Relaxed structures: Fm-3m TbN(100) on I-4 Cu2ZnSnS4(001)

5 cells of TbN(100) on 2 of Cu2ZnSnS4(001), with [031] along [110]; the film is strained by −1.8% and −1.8% in the plane and +1.1% along its normal. The learned potential PET-MAD placed the film on the substrate, for up to three pairs of terminations. DFT then relaxed up to 6 Å on each side of the interface, with the rest of the substrate held and the rest of the film rigid, and the same atoms of each slab alone.

The interface (20 Cu, 45 N, 40 S, 10 Sn, 45 Tb and 10 Zn atoms), relaxed in r2SCAN+rVV10:
170
Lattice="5.3958 5.3958 0 -5.3958 5.3958 0 0 0 61.44" pbc="T T F"
Sn -2.011 4.812 6.775
Cu -0.123 2.827 7.694
S 1.45 4.235 7.893
S 3.944 6.588 7.894
S -4.053 4.078 7.995
S -1.204 6.821 7.976
Zn 2.673 2.724 9.065
Zn 2.616 7.963 9.15
Cu 0.039 0.102 9.166
Cu -0.026 5.345 9.227
S 4.023 4.155 10.511
S -1.45 4.073 10.581
S 1.371 6.588 10.6
S -3.949 6.685 10.565
Sn 0.007 2.693 11.907
Cu -2.689 5.389 11.949
Cu 2.738 5.356 11.943
Sn -0.009 8.102 11.891
S -3.968 4.091 13.341
S 1.427 4.091 13.341
S -1.427 6.701 13.341
S 3.968 6.701 13.341
Zn 0 0 14.641
Cu -2.698 2.698 14.641
Cu 2.698 2.698 14.641
Zn 0 5.396 14.641
S 1.305 1.427 15.941
S -1.305 3.968 15.941
S 1.305 6.823 15.941
S -1.305 9.364 15.941
Cu 0 2.698 17.333
Sn -2.698 5.396 17.333
Sn 2.698 5.396 17.333
Cu 0 8.094 17.333
S -1.27 1.393 18.726
S 1.27 4.003 18.726
S -1.27 6.789 18.726
S 1.27 9.399 18.726
Cu 0 0 20.025
Zn -2.698 2.698 20.025
Zn 2.698 2.698 20.025
Cu 0 5.396 20.025
S -1.393 4.125 21.325
S 4.003 4.125 21.325
S -4.003 6.666 21.325
S 1.393 6.666 21.325
Sn 0 2.698 22.718
Cu -2.698 5.396 22.718
Cu 2.698 5.396 22.718
Sn 0 8.094 22.718
S -3.968 4.091 24.11
S 1.427 4.091 24.11
S -1.427 6.701 24.11
S 3.968 6.701 24.11
Zn 0 0 25.41
Cu -2.698 2.698 25.41
Cu 2.698 2.698 25.41
Zn 0 5.396 25.41
S 1.305 1.427 26.71
S -1.305 3.968 26.71
S 1.305 6.823 26.71
S -1.305 9.364 26.71
Cu -0.03 2.673 28.079
Sn -2.751 5.344 28.118
Sn 2.719 5.413 28.102
Cu 0.092 8.192 28.106
S 1.357 3.893 29.414
S -1.148 6.701 29.351
S -1.311 1.446 29.509
S 1.207 9.473 29.643
Cu 0.001 5.259 30.698
Zn -2.391 8.024 30.71
Zn 2.569 7.954 30.897
Cu 0.033 0.234 30.989
S -1.299 3.867 32.1
S 3.852 4.31 32.126
S 0.952 6.837 32.149
S -3.817 6.911 32.163
Sn 1.398 4.354 32.668
Cu -2.243 5.595 33.126
N 1.253 4.423 34.76
Tb -0.987 3.303 34.937
Tb -4.196 4.42 35.044
Tb 3.502 5.528 34.986
Tb 0.194 6.694 34.965
Tb -3.056 7.626 35.018
N -1.969 5.545 35.086
N 0.141 1.185 35.181
N 2.353 7.683 35.172
N -0.877 8.731 35.211
N 3.386 5.491 37.44
N 0.191 6.559 37.449
N -3.08 7.683 37.44
Tb 0.178 1.207 37.478
N -0.885 3.378 37.453
N -4.133 4.438 37.452
Tb 1.246 4.437 37.492
Tb -1.969 5.498 37.452
Tb 2.331 7.662 37.472
Tb -0.915 8.752 37.489
N 0.175 1.194 39.949
Tb -0.904 3.352 39.949
Tb -4.142 4.431 39.949
N 1.254 4.431 39.949
N -1.983 5.51 39.949
Tb 3.412 5.51 39.949
Tb 0.175 6.589 39.949
Tb -3.063 7.669 39.949
N 2.333 7.668 39.949
N -0.904 8.748 39.949
Tb 0.175 1.194 42.433
N -0.904 3.352 42.433
N -4.142 4.431 42.433
Tb 1.254 4.431 42.433
Tb -1.983 5.51 42.433
N 3.412 5.51 42.433
N 0.175 6.589 42.433
N -3.063 7.669 42.433
Tb 2.333 7.668 42.433
Tb -0.904 8.748 42.433
N 0.175 1.194 44.916
Tb -0.904 3.352 44.916
Tb -4.142 4.431 44.916
N 1.254 4.431 44.916
N -1.983 5.51 44.916
Tb 3.412 5.51 44.916
Tb 0.175 6.589 44.916
Tb -3.063 7.669 44.916
N 2.333 7.668 44.916
N -0.904 8.748 44.916
Tb 0.175 1.194 47.4
N -0.904 3.352 47.4
N -4.142 4.431 47.4
Tb 1.254 4.431 47.4
Tb -1.983 5.51 47.4
N 3.412 5.51 47.4
N 0.175 6.589 47.4
N -3.063 7.669 47.4
Tb 2.333 7.668 47.4
Tb -0.904 8.748 47.4
N 0.175 1.194 49.884
Tb -0.904 3.352 49.884
Tb -4.142 4.431 49.884
N 1.254 4.431 49.884
N -1.983 5.51 49.884
Tb 3.412 5.51 49.884
Tb 0.175 6.589 49.884
Tb -3.063 7.669 49.884
N 2.333 7.668 49.884
N -0.904 8.748 49.884
Tb 0.177 1.195 52.346
Tb 1.257 4.432 52.346
Tb -1.981 5.511 52.346
Tb 2.336 7.67 52.346
Tb -0.902 8.749 52.346
N -0.908 3.353 52.361
N -4.146 4.432 52.361
N 3.408 5.511 52.361
N 0.171 6.591 52.361
N -3.067 7.67 52.361
N 0.172 1.193 54.705
Tb -0.905 3.352 54.749
Tb -4.142 4.431 54.749
N 1.251 4.431 54.705
N -1.986 5.51 54.705
Tb 3.412 5.51 54.749
Tb 0.174 6.589 54.749
Tb -3.063 7.668 54.749
N 2.331 7.668 54.705
N -0.907 8.748 54.705

The strained slab of Fm-3m TbN(100) alone (45 N and 45 Tb atoms), relaxed in r2SCAN+rVV10:
90
Lattice="5.3958 5.3958 0 -5.3958 5.3958 0 0 0 33.6" pbc="T T F"
Tb -0.894 3.334 6.939
Tb -4.132 4.413 6.939
Tb 3.422 5.492 6.939
Tb 0.185 6.571 6.939
Tb -3.053 7.651 6.939
N 0.184 1.176 7.002
N 1.263 4.414 7.002
N -1.974 5.493 7.002
N 2.342 7.651 7.002
N -0.895 8.73 7.002
N -0.895 3.334 9.331
N -4.132 4.413 9.331
N 3.422 5.493 9.331
N 0.184 6.572 9.331
N -3.053 7.651 9.331
Tb 0.185 1.175 9.357
Tb 1.264 4.413 9.357
Tb -1.973 5.492 9.357
Tb 2.344 7.65 9.357
Tb -0.894 8.729 9.357
N 0.185 1.176 11.834
Tb -0.894 3.334 11.834
Tb -4.132 4.413 11.834
N 1.264 4.413 11.834
N -1.973 5.492 11.834
Tb 3.422 5.492 11.834
Tb 0.185 6.572 11.834
Tb -3.053 7.651 11.834
N 2.343 7.651 11.834
N -0.894 8.73 11.834
Tb 0.185 1.176 14.318
N -0.894 3.334 14.318
N -4.132 4.413 14.318
Tb 1.264 4.413 14.318
Tb -1.973 5.492 14.318
N 3.422 5.492 14.318
N 0.185 6.572 14.318
N -3.053 7.651 14.318
Tb 2.343 7.651 14.318
Tb -0.894 8.73 14.318
N 0.185 1.176 16.802
Tb -0.894 3.334 16.802
Tb -4.132 4.413 16.802
N 1.264 4.413 16.802
N -1.973 5.492 16.802
Tb 3.422 5.492 16.802
Tb 0.185 6.572 16.802
Tb -3.053 7.651 16.802
N 2.343 7.651 16.802
N -0.894 8.73 16.802
Tb 0.185 1.176 19.285
N -0.894 3.334 19.285
N -4.132 4.413 19.285
Tb 1.264 4.413 19.285
Tb -1.973 5.492 19.285
N 3.422 5.492 19.285
N 0.185 6.572 19.285
N -3.053 7.651 19.285
Tb 2.343 7.651 19.285
Tb -0.894 8.73 19.285
N 0.185 1.176 21.769
Tb -0.894 3.334 21.769
Tb -4.132 4.413 21.769
N 1.264 4.413 21.769
N -1.973 5.492 21.769
Tb 3.422 5.492 21.769
Tb 0.185 6.572 21.769
Tb -3.053 7.651 21.769
N 2.343 7.651 21.769
N -0.894 8.73 21.769
Tb 0.187 1.177 24.232
N -0.898 3.335 24.247
N -4.136 4.414 24.247
Tb 1.267 4.414 24.232
Tb -1.971 5.493 24.232
N 3.419 5.494 24.247
N 0.181 6.573 24.247
N -3.057 7.652 24.247
Tb 2.346 7.652 24.232
Tb -0.892 8.731 24.232
N 0.182 1.176 26.59
Tb -0.895 3.334 26.635
Tb -4.132 4.413 26.635
N 1.261 4.413 26.59
N -1.976 5.492 26.59
Tb 3.422 5.492 26.635
Tb 0.184 6.571 26.635
Tb -3.053 7.65 26.635
N 2.341 7.651 26.59
N -0.897 8.73 26.59

The interface (20 Cu, 45 N, 40 S, 10 Sn, 45 Tb and 10 Zn atoms), relaxed in r2SCAN+rVV10:
170
Lattice="5.3958 5.3958 0 -5.3958 5.3958 0 0 0 61.44" pbc="T T F"
Cu 2.668 2.717 6.904
Zn 0.033 10.752 7.076
S -1.291 3.991 7.464
S 1.276 6.786 7.459
S 1.306 1.464 7.859
S -1.312 9.31 7.855
Sn 2.458 5.595 9.042
Cu -0.228 2.874 9.076
Sn -2.445 5.202 9.051
Cu 0.237 7.917 9.073
S -1.304 1.371 10.447
S 1.247 4.002 10.445
S 1.303 9.428 10.444
S -1.238 6.794 10.451
Zn 2.698 2.699 11.725
Cu 5.391 5.397 11.737
Zn -2.701 2.701 11.754
Cu 0.001 5.392 11.768
S -1.393 4.125 13.044
S 4.003 4.125 13.044
S -4.003 6.666 13.044
S 1.393 6.666 13.044
Sn 0 2.698 14.437
Cu -2.698 5.396 14.437
Cu 2.698 5.396 14.437
Sn 0 8.094 14.437
S -3.968 4.091 15.829
S 1.427 4.091 15.829
S -1.427 6.701 15.829
S 3.968 6.701 15.829
Zn 0 0 17.129
Cu -2.698 2.698 17.129
Cu 2.698 2.698 17.129
Zn 0 5.396 17.129
S 1.305 1.427 18.429
S -1.305 3.968 18.429
S 1.305 6.823 18.429
S -1.305 9.364 18.429
Cu 0 2.698 19.821
Sn -2.698 5.396 19.821
Sn 2.698 5.396 19.821
Cu 0 8.094 19.821
S -1.27 1.393 21.213
S 1.27 4.003 21.213
S -1.27 6.789 21.213
S 1.27 9.399 21.213
Cu 0 0 22.513
Zn -2.698 2.698 22.513
Zn 2.698 2.698 22.513
Cu 0 5.396 22.513
S -1.393 4.125 23.813
S 4.003 4.125 23.813
S -4.003 6.666 23.813
S 1.393 6.666 23.813
Sn 0 2.698 25.206
Cu -2.698 5.396 25.206
Cu 2.698 5.396 25.206
Sn 0 8.094 25.206
S -3.968 4.091 26.598
S 1.427 4.091 26.598
S -1.427 6.701 26.598
S 3.968 6.701 26.598
Zn -5.373 5.407 27.907
Zn -0.024 5.366 27.899
Cu -2.692 8.098 27.896
Cu 2.683 8.087 27.897
S 1.284 1.478 29.198
S -1.353 3.963 29.226
S 1.307 6.787 29.173
S -1.269 9.341 29.178
Cu -0.176 2.621 30.65
Sn 2.618 5.261 30.567
Sn -2.564 5.584 30.597
Cu 0.115 8.159 30.606
S 1.493 3.563 31.893
S -4.334 4.476 31.856
S -0.918 6.706 32.032
S 3.762 6.825 32.049
Zn 1.992 8.095 32.873
Cu 0.478 5.223 33.004
Tb 1.805 2.88 34.784
Tb -4.679 5.097 34.805
N 1.808 8.25 34.814
N 0.715 5.078 34.944
Tb 2.96 6.079 34.889
Tb -0.455 7.222 34.892
N -0.325 1.833 35.023
Tb -1.427 3.98 34.976
N 3.965 3.975 35.007
N -2.556 6.117 35.033
Tb -0.338 1.805 37.339
N 1.796 2.904 37.345
N -1.446 3.964 37.278
Tb 3.958 3.965 37.333
N -4.666 5.029 37.321
Tb 0.74 5.048 37.33
Tb -2.543 6.141 37.341
N 2.871 6.135 37.298
N -0.347 7.212 37.31
Tb 1.782 8.282 37.337
N -0.359 1.811 39.81
Tb 1.799 2.89 39.81
Tb -1.438 3.97 39.81
N 3.958 3.97 39.81
Tb -4.676 5.049 39.81
N 0.72 5.049 39.81
N -2.517 6.128 39.81
Tb 2.878 6.128 39.81
Tb -0.359 7.207 39.81
N 1.799 8.286 39.81
Tb -0.359 1.811 42.294
N 1.799 2.89 42.294
N -1.438 3.97 42.294
Tb 3.958 3.97 42.294
N -4.676 5.049 42.294
Tb 0.72 5.049 42.294
Tb -2.517 6.128 42.294
N 2.878 6.128 42.294
N -0.359 7.207 42.294
Tb 1.799 8.286 42.294
N -0.359 1.811 44.778
Tb 1.799 2.89 44.778
Tb -1.438 3.97 44.778
N 3.958 3.97 44.778
Tb -4.676 5.049 44.778
N 0.72 5.049 44.778
N -2.517 6.128 44.778
Tb 2.878 6.128 44.778
Tb -0.359 7.207 44.778
N 1.799 8.286 44.778
Tb -0.359 1.811 47.261
N 1.799 2.89 47.261
N -1.438 3.97 47.261
Tb 3.958 3.97 47.261
N -4.676 5.049 47.261
Tb 0.72 5.049 47.261
Tb -2.517 6.128 47.261
N 2.878 6.128 47.261
N -0.359 7.207 47.261
Tb 1.799 8.286 47.261
N -0.359 1.811 49.745
Tb 1.799 2.89 49.745
Tb -1.438 3.97 49.745
N 3.958 3.97 49.745
Tb -4.676 5.049 49.745
N 0.72 5.049 49.745
N -2.517 6.128 49.745
Tb 2.878 6.128 49.745
Tb -0.359 7.207 49.745
N 1.799 8.286 49.745
Tb -0.356 1.812 52.208
N 1.795 2.892 52.223
N -1.442 3.971 52.223
Tb 3.96 3.971 52.208
N -4.68 5.05 52.223
Tb 0.723 5.05 52.208
Tb -2.515 6.129 52.208
N 2.874 6.129 52.223
N -0.363 7.208 52.223
Tb 1.802 8.287 52.208
N -0.362 1.811 54.566
Tb 1.799 2.89 54.611
Tb -1.439 3.969 54.611
N 3.955 3.97 54.566
Tb -4.676 5.049 54.611
N 0.717 5.049 54.566
N -2.52 6.128 54.566
Tb 2.878 6.128 54.611
Tb -0.36 7.207 54.611
N 1.796 8.286 54.566
